Relaxed structures: P3121 Se(10-10) on R-3c Ga2O3(0001)

2 cells of Se(10-10) on 2 of Ga2O3(0001), with [0001] along [1-210]; the film is strained by +0.1% and −0.9% in the plane and +0.9% along its normal. The learned potential PET-MAD placed the film on the substrate, for up to three pairs of terminations. DFT then relaxed up to 6 Å on each side of the interface, with the rest of the substrate held and the rest of the film rigid, and the same atoms of each slab alone.

The interface (Ga32O48Se36), relaxed in r2SCAN+rVV10:
116
Lattice="4.9855 0 0 0 8.6351 0 0 0 53.76" pbc="T T F"
Ga 0 2.878 7.329
Ga 2.492 7.196 7.329
O 1.554 0.06 7.464
O 4.154 1.317 7.465
O 1.766 2.94 7.463
O 4.047 4.377 7.464
O 1.662 5.634 7.465
O 4.259 7.258 7.463
Ga 2.492 1.438 8.353
Ga 4.984 5.756 8.353
Ga 4.985 0 8.706
Ga 2.492 4.318 8.706
O 3.268 0.106 9.703
O 0.952 1.434 9.704
O 3.258 2.776 9.703
O 0.775 4.424 9.703
O 3.445 5.751 9.704
O 0.765 7.094 9.703
Ga 4.985 2.879 10.559
Ga 2.492 7.196 10.559
Ga 2.493 1.44 11.122
Ga 0 5.757 11.122
O 4.229 1.568 11.953
O 1.513 2.878 11.953
O 4.229 4.188 11.953
O 1.736 5.886 11.953
O 4.005 7.196 11.953
O 1.736 8.506 11.953
Ga 0 0 12.778
Ga 2.493 4.318 12.778
Ga 0 2.878 13.366
Ga 2.493 7.196 13.366
O 3.473 0 14.19
O 0.756 1.31 14.19
O 3.249 3.008 14.19
O 0.98 4.318 14.19
O 3.249 5.628 14.19
O 0.756 7.325 14.19
Ga 2.493 1.439 15.014
Ga 0 5.757 15.014
Ga 0 0 15.603
Ga 2.493 4.318 15.603
O 1.736 0.129 16.427
O 4.005 1.439 16.427
O 1.736 2.749 16.427
O 4.229 4.447 16.427
O 1.513 5.757 16.427
O 4.229 7.067 16.427
Ga 0 2.878 17.251
Ga 2.493 7.196 17.251
Ga 2.493 1.439 17.84
Ga 0 5.757 17.84
O 0.754 1.565 18.654
O 3.471 2.885 18.658
O 0.758 4.187 18.661
O 3.243 5.877 18.658
O 0.977 7.199 18.66
O 3.253 8.502 18.656
Ga 4.984 0.002 19.474
Ga 2.489 4.314 19.48
Ga 4.983 2.877 20.061
Ga 2.491 7.187 20.058
O 1.545 0.007 20.896
O 4.208 1.321 20.888
O 1.727 2.978 20.905
O 4.036 4.33 20.913
O 1.715 5.635 20.915
O 4.216 7.283 20.907
Ga 2.496 1.435 21.887
Ga 4.981 5.75 21.906
Ga 2.492 4.308 22.233
Ga 0.01 8.628 22.221
O 3.344 0.124 23.119
O 0.941 1.359 23.15
O 3.214 2.804 23.127
O 0.732 7.122 23.118
O 0.825 4.409 23.16
O 3.415 5.679 23.184
Ga 4.967 2.841 23.438
Ga 2.504 7.203 23.397
Se 2.015 4.368 25.643
Se 1.837 8.314 25.75
Se 0.316 2.808 26.212
Se 0.179 6.828 26.607
Se 3.586 4.076 27.37
Se 3.542 8.354 27.417
Se 1.861 1.882 29.474
Se 1.867 6.16 29.457
Se 0.203 0.405 30.323
Se 0.204 4.711 30.361
Se 3.52 1.878 31.179
Se 3.52 6.196 31.179
Se 1.866 4.033 33.222
Se 1.866 8.351 33.222
Se 0.185 2.572 34.075
Se 0.185 6.89 34.075
Se 3.52 4.037 34.945
Se 3.52 8.354 34.945
Se 1.866 1.874 36.989
Se 1.866 6.192 36.989
Se 0.185 0.414 37.842
Se 0.185 4.731 37.842
Se 3.52 1.878 38.712
Se 3.52 6.196 38.712
Se 1.866 4.033 40.756
Se 1.866 8.351 40.756
Se 0.185 2.572 41.609
Se 0.185 6.89 41.609
Se 3.502 4.015 42.472
Se 3.502 8.332 42.472
Se 1.758 1.855 44.647
Se 1.758 6.173 44.647
Se 0.11 0.409 45.565
Se 0.11 4.726 45.565
Se 3.407 1.831 46.356
Se 3.407 6.149 46.356

The strained slab of P3121 Se(10-10) alone (Se36), relaxed in r2SCAN+rVV10:
36
Lattice="4.9855 0 0 0 8.6351 0 0 0 34.56" pbc="T T F"
Se 1.95 3.954 6.917
Se 1.945 8.271 6.919
Se 0.266 2.52 7.746
Se 0.262 6.837 7.749
Se 3.578 3.976 8.63
Se 3.573 8.292 8.632
Se 1.855 1.817 10.774
Se 1.854 6.134 10.774
Se 0.186 0.35 11.634
Se 0.186 4.668 11.634
Se 3.503 1.827 12.497
Se 3.503 6.144 12.497
Se 1.848 3.982 14.54
Se 1.848 8.299 14.54
Se 0.167 2.521 15.394
Se 0.167 6.839 15.394
Se 3.503 3.985 16.264
Se 3.503 8.303 16.264
Se 1.848 1.823 18.307
Se 1.848 6.14 18.307
Se 0.167 0.362 19.161
Se 0.167 4.68 19.161
Se 3.503 1.827 20.03
Se 3.503 6.144 20.03
Se 1.848 3.982 22.074
Se 1.848 8.299 22.074
Se 0.167 2.521 22.927
Se 0.167 6.839 22.927
Se 3.484 3.963 23.79
Se 3.484 8.281 23.79
Se 1.74 1.804 25.965
Se 1.74 6.121 25.965
Se 0.092 0.357 26.883
Se 0.092 4.675 26.883
Se 3.389 1.78 27.674
Se 3.389 6.097 27.674
